Relaxed structures from a DFT study of the ligand transfer O* + SF4 → O-SF3* + F*, which hands F to a top Sn atom (originally bonded to 5 O) on bare rutile SnO2(110)

They can include metastable forms and reference structures, such as a clean host or a free molecule. Learned potentials proposed many of the starting structures, and made any amorphous part.

A slab (F4O96SSn48), relaxed in r2SCAN+rVV10 with the first 72 atoms held:
149
Lattice="11.7086 0 0 4.0184 10.9974 0 0 0 30" pbc="T T F"
O 7.163 0.916 6
O 9.784 2.749 6
O 12.405 4.582 6
O 3.318 6.415 6
O 5.939 8.248 6
O 8.56 10.081 6
Sn 5.852 0 7.164
Sn 8.473 1.833 7.164
Sn 11.095 3.666 7.164
Sn 13.716 5.498 7.164
Sn 4.628 7.331 7.164
Sn 7.25 9.164 7.164
O 9.682 0.104 7.285
O 4.644 1.728 7.286
O 12.303 1.937 7.285
O 7.265 3.561 7.286
O 3.216 3.77 7.285
O 9.886 5.394 7.286
O 5.837 5.603 7.285
O 12.507 7.226 7.286
O 8.458 7.436 7.285
O 3.42 9.059 7.286
O 11.079 9.269 7.285
O 6.041 10.892 7.286
Sn 11.706 0 7.57
Sn 2.619 1.833 7.57
Sn 5.24 3.666 7.57
Sn 7.861 5.498 7.57
Sn 10.482 7.331 7.57
Sn 13.104 9.164 7.57
O 7.163 0.916 8.616
O 9.784 2.749 8.616
O 12.405 4.582 8.616
O 3.318 6.415 8.616
O 5.939 8.248 8.616
O 8.56 10.08 8.616
O 11.706 0 9.556
O 2.619 1.833 9.556
O 5.24 3.666 9.556
O 7.861 5.499 9.556
O 10.482 7.332 9.556
O 13.103 9.165 9.556
Sn 7.163 0.916 10.634
Sn 9.784 2.749 10.634
Sn 12.405 4.582 10.634
Sn 3.317 6.415 10.634
Sn 5.939 8.248 10.634
Sn 8.56 10.081 10.634
O 9.226 0.756 10.745
O 5.099 1.077 10.744
O 11.847 2.589 10.745
O 7.72 2.91 10.744
O 2.76 4.421 10.745
O 10.341 4.743 10.744
O 5.381 6.254 10.745
O 12.962 6.576 10.744
O 8.002 8.087 10.745
O 3.875 8.409 10.744
O 10.623 9.92 10.745
O 6.496 10.242 10.744
Sn 1.308 0.916 10.898
Sn 3.929 2.749 10.898
Sn 6.551 4.582 10.898
Sn 9.172 6.415 10.898
Sn 11.793 8.248 10.898
Sn 14.414 10.081 10.898
O 11.706 0 12.166
O 2.619 1.833 12.166
O 5.24 3.666 12.166
O 7.861 5.498 12.166
O 10.482 7.331 12.166
O 13.104 9.164 12.166
O 7.163 0.911 12.715
O 9.797 2.777 12.723
O 12.396 4.594 12.743
O 3.288 6.412 12.725
O 5.944 8.245 12.715
O 8.563 10.076 12.72
Sn 5.851 0.004 13.987
Sn 8.479 1.838 13.967
Sn 11.109 3.678 14.045
Sn 13.7 5.489 14.045
Sn 4.62 7.329 13.968
Sn 7.246 9.166 13.987
O 9.645 0.164 14.116
O 4.685 1.672 14.138
O 12.267 1.991 14.146
O 7.299 3.504 14.131
O 3.179 3.823 14.147
O 5.792 5.658 14.113
O 3.461 9.007 14.132
O 11.037 9.324 14.149
O 6.08 10.835 14.137
O 9.918 5.353 14.184
Sn 7.848 5.496 14.223
O 12.536 7.181 14.178
Sn 10.481 7.337 14.244
O 8.422 7.494 14.155
Sn 13.109 9.174 14.23
Sn 11.707 0.003 14.25
Sn 2.618 1.834 14.254
Sn 5.237 3.667 14.253
O 7.168 0.91 15.326
O 9.764 2.728 15.314
O 3.343 6.425 15.32
O 5.942 8.24 15.325
O 8.562 10.079 15.329
O 12.41 4.579 15.409
O 7.781 5.515 16.234
O 13.107 9.232 16.241
O 2.64 1.806 16.268
O 5.252 3.663 16.272
O 10.454 7.389 16.3
O 4.021 10.984 16.267
Sn 7.163 0.913 17.31
Sn 9.776 2.749 17.295
Sn 3.32 6.423 17.302
Sn 5.94 8.249 17.309
Sn 8.548 10.099 17.308
O 10.313 4.699 17.436
O 11.772 2.616 17.534
O 2.758 4.503 17.544
Sn 12.4 4.587 17.493
O 13.011 6.586 17.465
O 9.178 0.81 17.611
O 5.146 1.023 17.604
O 7.751 2.857 17.593
O 5.351 6.32 17.626
Sn 9.122 6.373 17.571
O 7.986 8.142 17.609
Sn 11.851 8.279 17.621
O 3.915 8.362 17.59
O 10.575 9.953 17.628
O 6.533 10.18 17.61
Sn 1.296 0.937 17.715
Sn 3.919 2.77 17.715
Sn 6.535 4.575 17.738
Sn 14.43 10.098 17.725
O 2.618 1.84 18.874
O 5.245 3.649 18.901
O 7.892 5.515 18.861
O 10.507 7.251 18.873
O 13.091 9.173 18.867
O 4.032 10.99 18.894
F 12.256 4.739 19.435
S 10.649 6.451 20.54
F 12.041 7.134 20.631
F 9.775 7.627 21.097
F 10.854 5.895 22.06

A slab (F4O96SSn48), relaxed in r2SCAN+rVV10 with the first 72 atoms held:
149
Lattice="11.7086 0 0 4.0184 10.9974 0 0 0 30" pbc="T T F"
O 7.163 0.916 6
O 9.784 2.749 6
O 12.405 4.582 6
O 3.318 6.415 6
O 5.939 8.248 6
O 8.56 10.081 6
Sn 5.852 0 7.164
Sn 8.473 1.833 7.164
Sn 11.095 3.666 7.164
Sn 13.716 5.498 7.164
Sn 4.628 7.331 7.164
Sn 7.25 9.164 7.164
O 9.682 0.104 7.285
O 4.644 1.728 7.286
O 12.303 1.937 7.285
O 7.265 3.561 7.286
O 3.216 3.77 7.285
O 9.886 5.394 7.286
O 5.837 5.603 7.285
O 12.507 7.226 7.286
O 8.458 7.436 7.285
O 3.42 9.059 7.286
O 11.079 9.269 7.285
O 6.041 10.892 7.286
Sn 11.706 0 7.57
Sn 2.619 1.833 7.57
Sn 5.24 3.666 7.57
Sn 7.861 5.498 7.57
Sn 10.482 7.331 7.57
Sn 13.104 9.164 7.57
O 7.163 0.916 8.616
O 9.784 2.749 8.616
O 12.405 4.582 8.616
O 3.318 6.415 8.616
O 5.939 8.248 8.616
O 8.56 10.08 8.616
O 11.706 0 9.556
O 2.619 1.833 9.556
O 5.24 3.666 9.556
O 7.861 5.499 9.556
O 10.482 7.332 9.556
O 13.103 9.165 9.556
Sn 7.163 0.916 10.634
Sn 9.784 2.749 10.634
Sn 12.405 4.582 10.634
Sn 3.317 6.415 10.634
Sn 5.939 8.248 10.634
Sn 8.56 10.081 10.634
O 9.226 0.756 10.745
O 5.099 1.077 10.744
O 11.847 2.589 10.745
O 7.72 2.91 10.744
O 2.76 4.421 10.745
O 10.341 4.743 10.744
O 5.381 6.254 10.745
O 12.962 6.576 10.744
O 8.002 8.087 10.745
O 3.875 8.409 10.744
O 10.623 9.92 10.745
O 6.496 10.242 10.744
Sn 1.308 0.916 10.898
Sn 3.929 2.749 10.898
Sn 6.551 4.582 10.898
Sn 9.172 6.415 10.898
Sn 11.793 8.248 10.898
Sn 14.414 10.081 10.898
O 11.706 0 12.166
O 2.619 1.833 12.166
O 5.24 3.666 12.166
O 7.861 5.498 12.166
O 10.482 7.331 12.166
O 13.104 9.164 12.166
O 7.166 0.911 12.72
O 9.784 2.744 12.715
O 12.418 4.61 12.724
O 3.309 6.427 12.743
O 5.909 8.245 12.724
O 8.565 10.078 12.715
Sn 5.849 0.002 13.987
Sn 8.472 1.837 13.987
Sn 11.1 3.671 13.967
Sn 2.022 5.51 14.045
Sn 4.613 7.322 14.044
Sn 7.241 9.162 13.968
O 9.639 0.16 14.148
O 4.683 1.67 14.137
O 12.266 1.997 14.116
O 7.306 3.505 14.139
O 3.179 3.824 14.146
O 9.92 5.336 14.131
O 5.8 5.655 14.146
O 8.413 7.491 14.114
O 6.082 10.84 14.132
Sn 0.003 0.009 14.23
O 12.54 7.186 14.184
Sn 10.47 7.329 14.224
O 3.448 9.014 14.178
Sn 13.102 9.17 14.244
O 11.043 9.327 14.155
Sn 2.619 1.836 14.25
Sn 5.239 3.667 14.254
Sn 7.858 5.5 14.253
O 7.165 0.914 15.328
O 9.79 2.742 15.326
O 12.386 4.561 15.315
O 5.964 8.258 15.319
O 8.563 10.073 15.325
O 3.322 6.412 15.409
O 11.71 0.069 16.242
O 10.403 7.347 16.234
O 2.623 1.819 16.267
O 5.26 3.639 16.268
O 7.873 5.496 16.272
O 13.074 9.221 16.3
Sn 7.151 0.934 17.308
Sn 9.785 2.745 17.31
Sn 12.397 4.582 17.296
Sn 5.942 8.256 17.301
Sn 8.561 10.082 17.309
O 12.935 6.532 17.438
O 2.685 4.449 17.534
O 5.38 6.336 17.542
Sn 3.313 6.419 17.491
O 3.924 8.418 17.465
O 9.178 0.788 17.628
O 5.136 1.015 17.609
O 11.8 2.643 17.615
O 7.768 2.856 17.602
O 10.372 4.689 17.593
O 7.973 8.153 17.626
Sn 11.744 8.206 17.573
O 10.607 9.974 17.61
Sn 14.472 10.111 17.622
O 6.536 10.194 17.587
Sn 1.325 0.933 17.725
Sn 3.917 2.769 17.716
Sn 6.54 4.603 17.715
Sn 9.156 6.407 17.738
O 11.694 0.006 18.867
O 2.637 1.823 18.894
O 5.239 3.671 18.874
O 7.865 5.483 18.901
O 10.513 7.347 18.862
O 13.13 9.083 18.873
F 3.175 6.571 19.435
S 13.282 8.274 20.539
F 14.67 8.964 20.627
F 12.406 9.443 21.106
F 13.497 7.708 22.052

A slab (F4O96SSn48), relaxed in r2SCAN+rVV10 with the first 72 atoms held:
149
Lattice="11.7086 0 0 4.0184 10.9974 0 0 0 30" pbc="T T F"
O 7.163 0.916 6
O 9.784 2.749 6
O 12.405 4.582 6
O 3.318 6.415 6
O 5.939 8.248 6
O 8.56 10.081 6
Sn 5.852 0 7.164
Sn 8.473 1.833 7.164
Sn 11.095 3.666 7.164
Sn 13.716 5.498 7.164
Sn 4.628 7.331 7.164
Sn 7.25 9.164 7.164
O 9.682 0.104 7.285
O 4.644 1.728 7.286
O 12.303 1.937 7.285
O 7.265 3.561 7.286
O 3.216 3.77 7.285
O 9.886 5.394 7.286
O 5.837 5.603 7.285
O 12.507 7.226 7.286
O 8.458 7.436 7.285
O 3.42 9.059 7.286
O 11.079 9.269 7.285
O 6.041 10.892 7.286
Sn 11.706 0 7.57
Sn 2.619 1.833 7.57
Sn 5.24 3.666 7.57
Sn 7.861 5.498 7.57
Sn 10.482 7.331 7.57
Sn 13.104 9.164 7.57
O 7.163 0.916 8.616
O 9.784 2.749 8.616
O 12.405 4.582 8.616
O 3.318 6.415 8.616
O 5.939 8.248 8.616
O 8.56 10.08 8.616
O 11.706 0 9.556
O 2.619 1.833 9.556
O 5.24 3.666 9.556
O 7.861 5.499 9.556
O 10.482 7.332 9.556
O 13.103 9.165 9.556
Sn 7.163 0.916 10.634
Sn 9.784 2.749 10.634
Sn 12.405 4.582 10.634
Sn 3.317 6.415 10.634
Sn 5.939 8.248 10.634
Sn 8.56 10.081 10.634
O 9.226 0.756 10.745
O 5.099 1.077 10.744
O 11.847 2.589 10.745
O 7.72 2.91 10.744
O 2.76 4.421 10.745
O 10.341 4.743 10.744
O 5.381 6.254 10.745
O 12.962 6.576 10.744
O 8.002 8.087 10.745
O 3.875 8.409 10.744
O 10.623 9.92 10.745
O 6.496 10.242 10.744
Sn 1.308 0.916 10.898
Sn 3.929 2.749 10.898
Sn 6.551 4.582 10.898
Sn 9.172 6.415 10.898
Sn 11.793 8.248 10.898
Sn 14.414 10.081 10.898
O 11.706 0 12.166
O 2.619 1.833 12.166
O 5.24 3.666 12.166
O 7.861 5.498 12.166
O 10.482 7.331 12.166
O 13.104 9.164 12.166
O 7.2 0.907 12.72
O 9.824 2.74 12.75
O 3.291 6.415 12.724
O 5.929 8.264 12.718
O 8.545 10.091 12.718
O 12.401 4.543 12.753
Sn 5.861 0.002 13.97
Sn 8.495 1.846 14.02
Sn 13.695 5.481 14.037
Sn 4.622 7.321 13.97
Sn 7.252 9.161 13.992
O 4.699 1.674 14.085
O 7.306 3.509 14.128
Sn 11.099 3.668 14.109
O 3.195 3.828 14.136
O 5.797 5.659 14.131
O 12.533 7.166 14.112
O 8.414 7.495 14.133
O 11.031 9.32 14.118
O 9.657 0.142 14.199
Sn 2.645 1.843 14.198
O 12.279 1.963 14.227
O 9.916 5.344 14.153
O 3.46 9.013 14.169
Sn 13.088 9.145 14.202
O 6.07 10.835 14.183
Sn 4.015 10.99 14.238
Sn 5.253 3.664 14.254
Sn 7.861 5.496 14.252
Sn 10.478 7.324 14.257
O 7.142 0.91 15.314
O 3.327 6.455 15.323
O 5.929 8.252 15.323
O 8.553 10.093 15.332
O 9.758 2.734 15.389
O 12.425 4.601 15.412
O 2.79 1.805 16.192
O 13.049 9.074 16.204
O 5.286 3.638 16.273
O 7.817 5.538 16.265
O 10.451 7.364 16.273
O 4.047 10.908 16.368
Sn 7.161 0.903 17.298
O 11.856 2.56 17.333
Sn 3.32 6.415 17.308
Sn 5.957 8.227 17.301
Sn 8.565 10.079 17.318
O 9.196 0.722 17.431
Sn 1.425 1.004 17.44
Sn 9.801 2.733 17.456
O 2.797 4.475 17.458
Sn 12.421 4.563 17.514
O 10.366 4.682 17.453
Sn 14.291 9.992 17.502
O 5.132 1.01 17.647
O 7.74 2.809 17.579
O 5.333 6.321 17.61
O 13.04 6.562 17.552
O 7.963 8.159 17.624
O 10.593 9.961 17.593
O 6.492 10.199 17.617
Sn 3.968 2.79 17.742
Sn 6.574 4.561 17.717
Sn 9.19 6.366 17.709
Sn 11.768 8.197 17.738
O 3.929 8.408 17.654
O 2.575 1.816 18.815
O 13.117 9.192 18.849
O 5.26 3.685 18.916
O 7.854 5.503 18.881
O 10.455 7.322 18.901
O 11.714 0.238 19.109
F 9.984 2.434 19.402
F 12.463 4.437 19.431
S 11.674 1.054 20.362
F 10.407 0.491 21.064
F 0.964 0.229 21.265

A slab (F4O96SSn48), relaxed in r2SCAN+rVV10 with the first 72 atoms held:
149
Lattice="11.7086 0 0 4.0184 10.9974 0 0 0 30" pbc="T T F"
O 7.163 0.916 6
O 9.784 2.749 6
O 12.405 4.582 6
O 3.318 6.415 6
O 5.939 8.248 6
O 8.56 10.081 6
Sn 5.852 0 7.164
Sn 8.473 1.833 7.164
Sn 11.095 3.666 7.164
Sn 13.716 5.498 7.164
Sn 4.628 7.331 7.164
Sn 7.25 9.164 7.164
O 9.682 0.104 7.285
O 4.644 1.728 7.286
O 12.303 1.937 7.285
O 7.265 3.561 7.286
O 3.216 3.77 7.285
O 9.886 5.394 7.286
O 5.837 5.603 7.285
O 12.507 7.226 7.286
O 8.458 7.436 7.285
O 3.42 9.059 7.286
O 11.079 9.269 7.285
O 6.041 10.892 7.286
Sn 11.706 0 7.57
Sn 2.619 1.833 7.57
Sn 5.24 3.666 7.57
Sn 7.861 5.498 7.57
Sn 10.482 7.331 7.57
Sn 13.104 9.164 7.57
O 7.163 0.916 8.616
O 9.784 2.749 8.616
O 12.405 4.582 8.616
O 3.318 6.415 8.616
O 5.939 8.248 8.616
O 8.56 10.08 8.616
O 11.706 0 9.556
O 2.619 1.833 9.556
O 5.24 3.666 9.556
O 7.861 5.499 9.556
O 10.482 7.332 9.556
O 13.103 9.165 9.556
Sn 7.163 0.916 10.634
Sn 9.784 2.749 10.634
Sn 12.405 4.582 10.634
Sn 3.317 6.415 10.634
Sn 5.939 8.248 10.634
Sn 8.56 10.081 10.634
O 9.226 0.756 10.745
O 5.099 1.077 10.744
O 11.847 2.589 10.745
O 7.72 2.91 10.744
O 2.76 4.421 10.745
O 10.341 4.743 10.744
O 5.381 6.254 10.745
O 12.962 6.576 10.744
O 8.002 8.087 10.745
O 3.875 8.409 10.744
O 10.623 9.92 10.745
O 6.496 10.242 10.744
Sn 1.308 0.916 10.898
Sn 3.929 2.749 10.898
Sn 6.551 4.582 10.898
Sn 9.172 6.415 10.898
Sn 11.793 8.248 10.898
Sn 14.414 10.081 10.898
O 11.706 0 12.166
O 2.619 1.833 12.166
O 5.24 3.666 12.166
O 7.861 5.498 12.166
O 10.482 7.331 12.166
O 13.104 9.164 12.166
O 7.201 0.907 12.718
O 9.824 2.741 12.749
O 3.29 6.416 12.724
O 5.928 8.263 12.718
O 8.545 10.09 12.717
O 12.4 4.544 12.755
Sn 5.859 0.003 13.968
Sn 8.496 1.846 14.019
Sn 13.695 5.48 14.04
Sn 4.622 7.321 13.97
Sn 7.251 9.16 13.991
O 4.697 1.674 14.089
O 7.307 3.509 14.128
Sn 11.099 3.669 14.109
O 3.194 3.828 14.137
O 5.797 5.66 14.129
O 12.533 7.165 14.111
O 8.414 7.495 14.133
O 11.029 9.32 14.117
O 9.659 0.142 14.202
Sn 2.642 1.842 14.202
O 12.278 1.965 14.221
O 9.916 5.344 14.154
O 3.46 9.014 14.175
Sn 13.087 9.145 14.199
O 6.071 10.834 14.176
Sn 4.019 10.993 14.24
Sn 5.253 3.665 14.251
Sn 7.861 5.496 14.252
Sn 10.478 7.324 14.259
O 7.14 0.91 15.307
O 3.328 6.453 15.322
O 5.93 8.252 15.323
O 8.551 10.094 15.332
O 9.761 2.734 15.39
O 12.424 4.597 15.418
O 2.773 1.805 16.197
O 13.041 9.069 16.199
O 5.286 3.645 16.269
O 7.819 5.54 16.265
O 10.454 7.363 16.275
O 4.061 10.92 16.369
Sn 7.16 0.903 17.289
Sn 3.321 6.413 17.307
Sn 5.956 8.227 17.3
Sn 8.562 10.082 17.319
O 9.19 0.72 17.407
O 11.851 2.556 17.371
Sn 1.429 1.011 17.478
Sn 9.797 2.73 17.457
O 2.796 4.475 17.46
Sn 12.42 4.566 17.522
O 10.364 4.678 17.46
Sn 14.295 9.993 17.476
O 5.136 1.012 17.63
O 7.738 2.809 17.573
O 5.335 6.322 17.614
O 13.042 6.568 17.552
O 7.963 8.16 17.619
O 3.926 8.405 17.64
O 10.591 9.961 17.597
O 6.487 10.198 17.636
Sn 3.975 2.793 17.732
Sn 6.578 4.564 17.716
Sn 9.193 6.369 17.708
Sn 11.77 8.202 17.744
O 2.613 1.811 18.821
O 13.123 9.214 18.844
O 5.267 3.684 18.912
O 7.859 5.505 18.882
O 10.457 7.323 18.904
O 11.573 0.139 19.092
F 9.936 2.395 19.407
F 12.462 4.478 19.439
S 11.089 0.602 20.427
F 12.043 1.768 20.759
F 4.149 10.568 21.364

A slab (F4O96SSn48), relaxed in r2SCAN+rVV10 with the first 72 atoms held:
149
Lattice="11.7086 0 0 4.0184 10.9974 0 0 0 30" pbc="T T F"
O 7.163 0.916 6
O 9.784 2.749 6
O 12.405 4.582 6
O 3.318 6.415 6
O 5.939 8.248 6
O 8.56 10.081 6
Sn 5.852 0 7.164
Sn 8.473 1.833 7.164
Sn 11.095 3.666 7.164
Sn 13.716 5.498 7.164
Sn 4.628 7.331 7.164
Sn 7.25 9.164 7.164
O 9.682 0.104 7.285
O 4.644 1.728 7.286
O 12.303 1.937 7.285
O 7.265 3.561 7.286
O 3.216 3.77 7.285
O 9.886 5.394 7.286
O 5.837 5.603 7.285
O 12.507 7.226 7.286
O 8.458 7.436 7.285
O 3.42 9.059 7.286
O 11.079 9.269 7.285
O 6.041 10.892 7.286
Sn 11.706 0 7.57
Sn 2.619 1.833 7.57
Sn 5.24 3.666 7.57
Sn 7.861 5.498 7.57
Sn 10.482 7.331 7.57
Sn 13.104 9.164 7.57
O 7.163 0.916 8.616
O 9.784 2.749 8.616
O 12.405 4.582 8.616
O 3.318 6.415 8.616
O 5.939 8.248 8.616
O 8.56 10.08 8.616
O 11.706 0 9.556
O 2.619 1.833 9.556
O 5.24 3.666 9.556
O 7.861 5.499 9.556
O 10.482 7.332 9.556
O 13.103 9.165 9.556
Sn 7.163 0.916 10.634
Sn 9.784 2.749 10.634
Sn 12.405 4.582 10.634
Sn 3.317 6.415 10.634
Sn 5.939 8.248 10.634
Sn 8.56 10.081 10.634
O 9.226 0.756 10.745
O 5.099 1.077 10.744
O 11.847 2.589 10.745
O 7.72 2.91 10.744
O 2.76 4.421 10.745
O 10.341 4.743 10.744
O 5.381 6.254 10.745
O 12.962 6.576 10.744
O 8.002 8.087 10.745
O 3.875 8.409 10.744
O 10.623 9.92 10.745
O 6.496 10.242 10.744
Sn 1.308 0.916 10.898
Sn 3.929 2.749 10.898
Sn 6.551 4.582 10.898
Sn 9.172 6.415 10.898
Sn 11.793 8.248 10.898
Sn 14.414 10.081 10.898
O 11.706 0 12.166
O 2.619 1.833 12.166
O 5.24 3.666 12.166
O 7.861 5.498 12.166
O 10.482 7.331 12.166
O 13.104 9.164 12.166
O 7.157 0.919 12.715
O 9.814 2.753 12.724
O 12.413 4.57 12.743
O 3.304 6.389 12.725
O 5.937 8.255 12.715
O 8.556 10.086 12.72
Sn 8.48 1.837 13.967
Sn 11.11 3.676 14.045
Sn 13.701 5.488 14.045
Sn 4.622 7.325 13.968
Sn 7.25 9.161 13.987
Sn 9.874 10.995 13.987
O 9.639 0.157 14.131
O 4.681 1.67 14.149
O 7.308 3.507 14.117
O 9.923 5.342 14.146
O 5.801 5.66 14.132
O 12.543 7.175 14.147
O 8.417 7.494 14.136
O 3.455 8.999 14.114
O 11.04 9.327 14.138
Sn 2.624 1.83 14.244
O 12.275 1.982 14.184
Sn 5.251 3.668 14.23
O 3.182 3.813 14.178
O 6.082 10.839 14.155
Sn 15.717 10.987 14.223
Sn 7.864 5.498 14.25
Sn 10.483 7.33 14.254
Sn 13.103 9.161 14.253
O 7.158 0.924 15.326
O 9.757 2.739 15.315
O 3.335 6.436 15.319
O 5.933 8.254 15.325
O 8.559 10.083 15.329
O 12.403 4.588 15.409
O 5.305 3.646 16.241
O 4.003 10.918 16.234
O 2.662 1.787 16.3
O 7.85 5.508 16.267
O 10.464 7.361 16.268
O 13.105 9.177 16.273
Sn 7.159 0.919 17.31
Sn 9.781 2.742 17.296
Sn 3.326 6.415 17.301
Sn 5.94 8.249 17.309
Sn 8.572 10.064 17.308
O 11.797 2.578 17.437
O 2.786 4.465 17.463
Sn 12.408 4.576 17.492
O 10.341 4.663 17.537
O 13.038 6.547 17.545
O 9.187 0.804 17.594
Sn 1.253 0.885 17.571
O 5.112 1.021 17.627
Sn 3.978 2.793 17.621
O 7.754 2.847 17.611
O 5.35 6.308 17.588
O 7.957 8.145 17.61
O 3.926 8.358 17.626
O 10.589 9.984 17.605
O 6.541 10.208 17.608
Sn 6.571 4.592 17.724
Sn 9.186 6.398 17.716
Sn 11.809 8.232 17.715
Sn 14.402 10.07 17.738
O 0.023 0.024 18.861
O 2.552 1.883 18.873
O 5.242 3.652 18.866
O 7.856 5.52 18.894
O 10.488 7.329 18.875
O 13.089 9.176 18.901
F 12.507 4.39 19.435
S 1.836 2.296 20.536
F 2.963 3.36 20.637
F 2.627 1.067 21.102
F 1.371 2.686 22.049

A slab (F4O96SSn48), relaxed in r2SCAN+rVV10 with the first 72 atoms held:
149
Lattice="11.7086 0 0 4.0184 10.9974 0 0 0 30" pbc="T T F"
O 7.163 0.916 6
O 9.784 2.749 6
O 12.405 4.582 6
O 3.318 6.415 6
O 5.939 8.248 6
O 8.56 10.081 6
Sn 5.852 0 7.164
Sn 8.473 1.833 7.164
Sn 11.095 3.666 7.164
Sn 13.716 5.498 7.164
Sn 4.628 7.331 7.164
Sn 7.25 9.164 7.164
O 9.682 0.104 7.285
O 4.644 1.728 7.286
O 12.303 1.937 7.285
O 7.265 3.561 7.286
O 3.216 3.77 7.285
O 9.886 5.394 7.286
O 5.837 5.603 7.285
O 12.507 7.226 7.286
O 8.458 7.436 7.285
O 3.42 9.059 7.286
O 11.079 9.269 7.285
O 6.041 10.892 7.286
Sn 11.706 0 7.57
Sn 2.619 1.833 7.57
Sn 5.24 3.666 7.57
Sn 7.861 5.498 7.57
Sn 10.482 7.331 7.57
Sn 13.104 9.164 7.57
O 7.163 0.916 8.616
O 9.784 2.749 8.616
O 12.405 4.582 8.616
O 3.318 6.415 8.616
O 5.939 8.248 8.616
O 8.56 10.08 8.616
O 11.706 0 9.556
O 2.619 1.833 9.556
O 5.24 3.666 9.556
O 7.861 5.499 9.556
O 10.482 7.332 9.556
O 13.103 9.165 9.556
Sn 7.163 0.916 10.634
Sn 9.784 2.749 10.634
Sn 12.405 4.582 10.634
Sn 3.317 6.415 10.634
Sn 5.939 8.248 10.634
Sn 8.56 10.081 10.634
O 9.226 0.756 10.745
O 5.099 1.077 10.744
O 11.847 2.589 10.745
O 7.72 2.91 10.744
O 2.76 4.421 10.745
O 10.341 4.743 10.744
O 5.381 6.254 10.745
O 12.962 6.576 10.744
O 8.002 8.087 10.745
O 3.875 8.409 10.744
O 10.623 9.92 10.745
O 6.496 10.242 10.744
Sn 1.308 0.916 10.898
Sn 3.929 2.749 10.898
Sn 6.551 4.582 10.898
Sn 9.172 6.415 10.898
Sn 11.793 8.248 10.898
Sn 14.414 10.081 10.898
O 11.706 0 12.166
O 2.619 1.833 12.166
O 5.24 3.666 12.166
O 7.861 5.498 12.166
O 10.482 7.331 12.166
O 13.104 9.164 12.166
O 7.157 0.92 12.715
O 9.813 2.753 12.725
O 12.413 4.57 12.743
O 3.304 6.388 12.724
O 5.938 8.254 12.715
O 8.556 10.086 12.72
Sn 8.481 1.836 13.968
Sn 11.109 3.676 14.045
Sn 13.7 5.487 14.045
Sn 4.622 7.327 13.966
Sn 7.25 9.16 13.986
Sn 9.874 10.996 13.987
O 9.641 0.157 14.132
O 7.309 3.507 14.114
O 9.923 5.342 14.147
O 5.802 5.661 14.13
O 12.543 7.174 14.146
O 8.417 7.493 14.138
O 3.456 9.001 14.117
O 11.039 9.327 14.137
O 6.083 10.838 14.149
O 4.679 1.671 14.155
Sn 2.62 1.827 14.244
O 12.274 1.983 14.178
Sn 5.253 3.669 14.223
O 3.183 3.811 14.184
Sn 15.719 10.988 14.23
Sn 7.864 5.498 14.253
Sn 10.483 7.33 14.254
Sn 13.103 9.161 14.25
O 7.159 0.924 15.325
O 9.758 2.74 15.32
O 3.336 6.436 15.314
O 5.933 8.255 15.326
O 8.558 10.083 15.329
O 12.4 4.586 15.409
O 5.32 3.65 16.233
O 4.012 10.93 16.242
O 2.647 1.776 16.3
O 7.849 5.501 16.272
O 10.462 7.359 16.268
O 13.099 9.178 16.267
Sn 7.161 0.915 17.309
Sn 9.781 2.742 17.302
Sn 3.325 6.415 17.295
Sn 5.938 8.252 17.31
Sn 8.572 10.063 17.308
O 2.788 4.466 17.436
O 11.799 2.579 17.464
Sn 12.41 4.577 17.492
O 10.343 4.662 17.546
O 13.038 6.549 17.536
O 9.187 0.804 17.588
Sn 1.251 0.886 17.622
O 5.115 1.023 17.608
Sn 3.979 2.791 17.57
O 7.75 2.845 17.626
O 5.35 6.308 17.593
O 7.955 8.142 17.604
O 3.923 8.355 17.612
O 10.586 9.983 17.61
O 6.544 10.209 17.627
Sn 6.566 4.59 17.737
Sn 9.182 6.395 17.716
Sn 11.805 8.229 17.716
Sn 14.398 10.065 17.724
O 2.596 1.913 18.872
O 5.209 3.65 18.861
O 7.854 5.518 18.901
O 10.484 7.325 18.875
O 13.087 9.175 18.894
O 4.029 10.991 18.867
F 12.556 4.421 19.436
S 2.456 2.727 20.536
F 1.07 2.035 20.639
F 3.339 1.563 21.101
F 2.251 3.299 22.05
